Relaxed structures: F-43m BAs(100) on Fm-3m YN(100)

4 cells of BAs(100) on 4 of YN(100), with [011] along [011]; the film is strained by +2.2% and +2.2% in the plane and −1.2% along its normal. The learned potential PET-MAD placed the film on the substrate, for up to three pairs of terminations. DFT then relaxed up to 6 Å on each side of the interface, with the rest of the substrate held and the rest of the film rigid, and the same atoms of each slab alone.

The interface (40 As, 40 B, 40 N and 40 Y atoms), relaxed in r2SCAN+rVV10:
160
Lattice="6.9108 0 0 0 6.9108 0 0 0 60.48" pbc="T T F"
Y 1.728 1.726 6.849
Y 5.183 1.726 6.849
Y 1.728 5.181 6.849
Y 5.183 5.181 6.849
N 3.451 3.452 6.886
N 6.906 3.452 6.886
N 3.451 6.907 6.886
N 6.906 6.907 6.886
Y 0.003 0 9.231
Y 3.459 0 9.231
N 1.723 1.727 9.213
N 5.178 1.727 9.213
Y 0.003 3.456 9.231
Y 3.459 3.456 9.231
N 1.723 5.182 9.213
N 5.178 5.182 9.213
N 0 0 11.684
N 3.455 0 11.684
Y 1.728 1.728 11.684
Y 5.183 1.728 11.684
N 0 3.455 11.684
N 3.455 3.455 11.684
Y 1.728 5.183 11.684
Y 5.183 5.183 11.684
Y 0 0 14.127
Y 3.455 0 14.127
N 1.728 1.728 14.127
N 5.183 1.728 14.127
Y 0 3.455 14.127
Y 3.455 3.455 14.127
N 1.728 5.183 14.127
N 5.183 5.183 14.127
N 0 0 16.57
N 3.455 0 16.57
Y 1.728 1.728 16.57
Y 5.183 1.728 16.57
N 0 3.455 16.57
N 3.455 3.455 16.57
Y 1.728 5.183 16.57
Y 5.183 5.183 16.57
Y 0 0 19.014
Y 3.455 0 19.014
N 1.728 1.728 19.014
N 5.183 1.728 19.014
Y 0 3.455 19.014
Y 3.455 3.455 19.014
N 1.728 5.183 19.014
N 5.183 5.183 19.014
N 0 0 21.457
N 3.455 0 21.457
Y 1.728 1.728 21.457
Y 5.183 1.728 21.457
N 0 3.455 21.457
N 3.455 3.455 21.457
Y 1.728 5.183 21.457
Y 5.183 5.183 21.457
Y 0 0 23.9
Y 3.455 0 23.9
N 1.728 1.728 23.9
N 5.183 1.728 23.9
Y 0 3.455 23.9
Y 3.455 3.455 23.9
N 1.728 5.183 23.9
N 5.183 5.183 23.9
Y 1.728 5.183 26.3
Y 5.183 5.183 26.3
N 0 0.027 26.383
N 3.455 0.027 26.383
Y 1.728 1.728 26.362
Y 5.183 1.728 26.362
N 0 3.429 26.383
N 3.455 3.429 26.383
N 1.727 5.183 28.535
N 5.182 5.183 28.535
N 1.728 1.727 28.828
N 5.183 1.727 28.828
Y 0 3.587 28.809
Y 3.455 3.588 28.808
Y 0 6.778 28.808
Y 3.455 6.778 28.809
B 1.729 1.727 30.25
B 5.185 1.727 30.25
As 1.731 3.505 31.392
As 5.186 3.505 31.393
As 1.731 6.86 31.392
As 5.186 6.86 31.392
B 0.003 0.03 32.594
B 3.459 0.03 32.594
B 0.003 3.424 32.594
B 3.459 3.423 32.593
As 0.003 1.727 33.792
As 3.459 1.727 33.792
As 0.003 5.182 33.759
As 3.458 5.182 33.759
B 1.731 5.182 34.948
B 5.186 5.182 34.948
B 1.731 1.727 34.965
B 5.186 1.727 34.965
As 1.731 3.455 36.138
As 5.186 3.455 36.138
As 1.731 6.91 36.138
As 5.186 6.91 36.138
B 0.003 3.455 37.319
B 3.459 3.455 37.319
B 0.003 6.91 37.319
B 3.459 6.91 37.319
As 0.003 1.727 38.5
As 3.459 1.727 38.5
As 0.003 5.182 38.5
As 3.459 5.182 38.5
B 1.731 1.727 39.681
B 5.186 1.727 39.681
B 1.731 5.182 39.681
B 5.186 5.182 39.681
As 1.731 3.455 40.862
As 5.186 3.455 40.862
As 1.731 6.91 40.862
As 5.186 6.91 40.862
B 0.003 3.455 42.043
B 3.459 3.455 42.043
B 0.003 6.91 42.043
B 3.459 6.91 42.043
As 0.003 1.727 43.224
As 3.459 1.727 43.224
As 0.003 5.182 43.224
As 3.459 5.182 43.224
B 1.731 1.727 44.405
B 5.186 1.727 44.405
B 1.731 5.182 44.405
B 5.186 5.182 44.405
As 1.731 3.455 45.586
As 5.186 3.455 45.586
As 1.731 6.91 45.586
As 5.186 6.91 45.586
B 0.003 3.455 46.768
B 3.459 3.455 46.768
B 0.003 6.91 46.768
B 3.459 6.91 46.768
As 0.003 1.727 47.949
As 3.459 1.727 47.949
As 0.003 5.182 47.949
As 3.459 5.182 47.949
B 5.187 1.727 49.08
B 1.731 5.181 49.133
B 5.187 5.18 49.104
B 1.732 1.727 49.182
As 5.19 0.024 50.238
As 5.191 3.433 50.24
As 1.734 3.502 50.361
As 1.734 6.866 50.359
B 3.529 3.572 51.471
B 6.851 3.572 51.474
B 3.529 6.788 51.469
B 6.85 6.788 51.47
As 3.515 1.728 52.61
As 6.865 1.728 52.61
As 3.871 5.182 52.783
As 6.507 5.182 52.789
B 1.734 1.74 53.408
B 5.19 1.74 53.675

The strained slab of F-43m BAs(100) alone (40 As and 40 B atoms), relaxed in r2SCAN+rVV10:
80
Lattice="6.9108 0 0 0 6.9108 0 0 0 36" pbc="T T F"
B 0.846 1.727 6.526
B 6.072 1.727 6.526
As 1.669 3.469 7.115
As 5.248 3.469 7.116
As 1.67 6.895 7.115
As 5.249 6.895 7.116
B 3.459 0.024 8.224
B 3.459 3.429 8.224
B 0.004 3.469 8.409
B 0.004 6.895 8.409
As 3.459 1.727 9.472
As 3.459 5.182 9.459
As 0.003 1.727 9.593
As 0.003 5.182 9.574
B 1.74 1.727 10.711
B 5.176 1.727 10.711
B 1.744 5.182 10.701
B 5.173 5.182 10.701
As 1.731 3.454 11.889
As 5.186 3.454 11.889
As 1.731 6.91 11.889
As 5.186 6.91 11.889
B 0.003 3.454 13.07
B 3.458 3.454 13.07
B 0.003 6.91 13.07
B 3.458 6.91 13.07
As 0.003 1.727 14.252
As 3.458 1.727 14.252
As 0.003 5.182 14.252
As 3.458 5.182 14.252
B 1.731 1.727 15.433
B 5.186 1.727 15.433
B 1.731 5.182 15.433
B 5.186 5.182 15.433
As 1.731 3.454 16.614
As 5.186 3.454 16.614
As 1.731 6.91 16.614
As 5.186 6.91 16.614
B 0.003 3.454 17.795
B 3.458 3.454 17.795
B 0.003 6.91 17.795
B 3.458 6.91 17.795
As 0.003 1.727 18.976
As 3.458 1.727 18.976
As 0.003 5.182 18.976
As 3.458 5.182 18.976
B 1.731 1.727 20.157
B 5.186 1.727 20.157
B 1.731 5.182 20.157
B 5.186 5.182 20.157
As 1.731 3.454 21.338
As 5.186 3.454 21.338
As 1.731 6.91 21.338
As 5.186 6.91 21.338
B 0.003 3.454 22.519
B 3.458 3.454 22.519
B 0.003 6.91 22.519
B 3.458 6.91 22.519
As 0.003 1.727 23.7
As 3.458 1.727 23.7
As 0.003 5.182 23.7
As 3.458 5.182 23.7
B 5.186 1.727 24.831
B 1.732 1.726 24.934
B 1.731 5.181 24.885
B 5.187 5.18 24.855
As 5.19 0.024 25.99
As 5.191 3.433 25.992
As 1.734 3.502 26.112
As 1.734 6.866 26.111
B 3.529 3.572 27.223
B 6.851 3.572 27.225
B 3.529 6.788 27.221
B 6.85 6.788 27.222
As 3.515 1.727 28.361
As 6.865 1.728 28.362
As 3.871 5.182 28.535
As 6.507 5.182 28.54
B 1.734 1.74 29.16
B 5.19 1.74 29.427

The interface (40 As, 40 B, 40 N and 40 Y atoms), relaxed in r2SCAN+rVV10:
160
Lattice="6.9108 0 0 0 6.9108 0 0 0 61.44" pbc="T T F"
Y 1.728 1.726 6.939
Y 5.183 1.726 6.939
Y 1.728 5.181 6.939
Y 5.183 5.181 6.939
N 3.451 3.452 6.976
N 6.906 3.452 6.976
N 3.451 6.907 6.976
N 6.906 6.907 6.976
Y 0.003 0 9.321
Y 3.459 0 9.321
N 1.723 1.727 9.303
N 5.178 1.727 9.303
Y 0.003 3.456 9.321
Y 3.459 3.456 9.321
N 1.723 5.182 9.303
N 5.178 5.182 9.303
N 0 0 11.774
N 3.455 0 11.774
Y 1.728 1.728 11.774
Y 5.183 1.728 11.774
N 0 3.455 11.774
N 3.455 3.455 11.774
Y 1.728 5.183 11.774
Y 5.183 5.183 11.774
Y 0 0 14.217
Y 3.455 0 14.217
N 1.728 1.728 14.217
N 5.183 1.728 14.217
Y 0 3.455 14.217
Y 3.455 3.455 14.217
N 1.728 5.183 14.217
N 5.183 5.183 14.217
N 0 0 16.66
N 3.455 0 16.66
Y 1.728 1.728 16.66
Y 5.183 1.728 16.66
N 0 3.455 16.66
N 3.455 3.455 16.66
Y 1.728 5.183 16.66
Y 5.183 5.183 16.66
Y 0 0 19.104
Y 3.455 0 19.104
N 1.728 1.728 19.104
N 5.183 1.728 19.104
Y 0 3.455 19.104
Y 3.455 3.455 19.104
N 1.728 5.183 19.104
N 5.183 5.183 19.104
N 0 0 21.547
N 3.455 0 21.547
Y 1.728 1.728 21.547
Y 5.183 1.728 21.547
N 0 3.455 21.547
N 3.455 3.455 21.547
Y 1.728 5.183 21.547
Y 5.183 5.183 21.547
Y 0 0 23.99
Y 3.455 0 23.99
N 1.728 1.728 23.99
N 5.183 1.728 23.99
Y 0 3.455 23.99
Y 3.455 3.455 23.99
N 1.728 5.183 23.99
N 5.183 5.183 23.99
Y 1.728 1.722 26.444
Y 1.728 5.191 26.391
Y 5.183 5.189 26.409
N 3.46 0.016 26.462
N 6.907 0.016 26.462
Y 5.183 1.726 26.455
N 3.463 3.45 26.466
N 6.904 3.45 26.466
N 1.727 5.168 28.656
N 5.184 5.19 28.733
N 1.729 1.586 28.765
N 5.184 1.607 28.808
Y 0.014 3.605 28.868
Y 3.442 3.605 28.87
Y 0.007 6.83 28.896
Y 3.45 6.83 28.898
As 1.73 2.027 30.639
As 5.186 2.067 30.695
B 0.023 1.549 31.745
B 3.438 1.549 31.745
B 0.923 5.02 32.087
B 2.543 5.02 32.085
As 0.074 6.73 32.896
As 3.389 6.73 32.896
As 0.083 3.323 32.957
As 3.379 3.323 32.956
B 5.187 6.713 34.037
B 5.187 3.341 34.073
B 1.732 3.237 34.236
B 1.732 6.824 34.191
As 5.187 1.567 35.255
As 1.732 5.037 35.332
As 5.187 5.035 35.299
As 1.732 1.567 35.402
B 0.004 1.573 36.512
B 3.459 1.573 36.512
B 0.004 5.029 36.512
B 3.459 5.029 36.512
As 0.004 3.301 37.693
As 3.459 3.301 37.693
As 0.004 6.756 37.693
As 3.459 6.756 37.693
B 1.732 3.301 38.874
B 5.187 3.301 38.874
B 1.732 6.756 38.874
B 5.187 6.756 38.874
As 1.732 1.573 40.055
As 5.187 1.573 40.055
As 1.732 5.029 40.055
As 5.187 5.029 40.055
B 0.004 1.573 41.236
B 3.459 1.573 41.236
B 0.004 5.029 41.236
B 3.459 5.029 41.236
As 0.004 3.301 42.417
As 3.459 3.301 42.417
As 0.004 6.756 42.417
As 3.459 6.756 42.417
B 1.732 3.301 43.598
B 5.187 3.301 43.598
B 1.732 6.756 43.598
B 5.187 6.756 43.598
As 1.732 1.573 44.779
As 5.187 1.573 44.779
As 1.732 5.029 44.779
As 5.187 5.029 44.779
B 0.004 1.573 45.961
B 3.459 1.573 45.961
B 0.004 5.029 45.961
B 3.459 5.029 45.961
As 0.004 3.301 47.142
As 3.459 3.301 47.142
As 0.004 6.756 47.142
As 3.459 6.756 47.142
B 1.732 3.301 48.323
B 5.187 3.301 48.323
B 1.732 6.756 48.323
B 5.187 6.756 48.323
As 1.725 1.575 49.441
As 5.202 1.575 49.441
As 1.717 5.032 49.555
As 5.206 5.032 49.556
B 3.465 1.573 50.542
B 0.008 1.574 50.597
B 3.461 5.03 50.724
B 0.007 5.031 50.845
As 3.463 3.251 51.824
As 3.461 6.812 51.829
As 0.009 3.185 51.964
As 0.006 6.88 51.97
B 1.805 0.58 52.816
B 5.117 0.571 52.815
B 1.808 2.57 52.815
B 5.12 2.58 52.814
As 4.726 1.578 54.544
As 2.207 1.577 54.551

The strained slab of F-43m BAs(100) alone (40 As and 40 B atoms), relaxed in r2SCAN+rVV10:
80
Lattice="6.9108 0 0 0 6.9108 0 0 0 38.4" pbc="T T F"
As 1.734 2.228 7.279
As 5.189 2.1 7.371
B 0.026 1.607 8.34
B 3.442 1.607 8.34
B 0.903 5.014 8.85
B 2.565 5.014 8.85
As 0.058 6.786 9.502
As 3.41 6.786 9.502
As 0.029 3.319 9.595
As 3.44 3.319 9.595
B 5.19 6.729 10.659
B 1.734 3.264 10.848
B 5.19 3.36 10.755
B 1.734 6.785 10.795
As 5.19 1.578 11.9
As 5.19 5.061 11.937
As 1.734 1.566 11.998
As 1.734 5.038 11.975
B 0.007 1.583 13.142
B 3.462 1.583 13.142
B 0.007 5.038 13.142
B 3.462 5.038 13.142
As 0.007 3.311 14.323
As 3.462 3.311 14.323
As 0.007 6.766 14.323
As 3.462 6.766 14.323
B 1.734 3.311 15.504
B 5.19 3.311 15.504
B 1.734 6.766 15.504
B 5.19 6.766 15.504
As 1.734 1.583 16.686
As 5.19 1.583 16.686
As 1.734 5.038 16.686
As 5.19 5.038 16.686
B 0.007 1.583 17.867
B 3.462 1.583 17.867
B 0.007 5.038 17.867
B 3.462 5.038 17.867
As 0.007 3.311 19.048
As 3.462 3.311 19.048
As 0.007 6.766 19.048
As 3.462 6.766 19.048
B 1.734 3.311 20.229
B 5.19 3.311 20.229
B 1.734 6.766 20.229
B 5.19 6.766 20.229
As 1.734 1.583 21.41
As 5.19 1.583 21.41
As 1.734 5.038 21.41
As 5.19 5.038 21.41
B 0.007 1.583 22.591
B 3.462 1.583 22.591
B 0.007 5.038 22.591
B 3.462 5.038 22.591
As 0.007 3.311 23.772
As 3.462 3.311 23.772
As 0.007 6.766 23.772
As 3.462 6.766 23.772
B 1.734 3.311 24.953
B 5.19 3.311 24.953
B 1.734 6.766 24.953
B 5.19 6.766 24.953
As 1.728 1.585 26.072
As 5.205 1.585 26.071
As 1.72 5.041 26.186
As 5.209 5.041 26.186
B 0.011 1.583 27.227
B 3.468 1.583 27.173
B 3.464 5.04 27.354
B 0.01 5.04 27.475
As 3.466 3.261 28.455
As 3.463 6.822 28.459
As 0.012 3.195 28.595
As 0.009 6.89 28.6
B 1.808 0.59 29.446
B 5.12 0.581 29.446
B 1.811 2.58 29.446
B 5.123 2.589 29.444
As 2.21 1.586 31.181
As 4.729 1.588 31.174
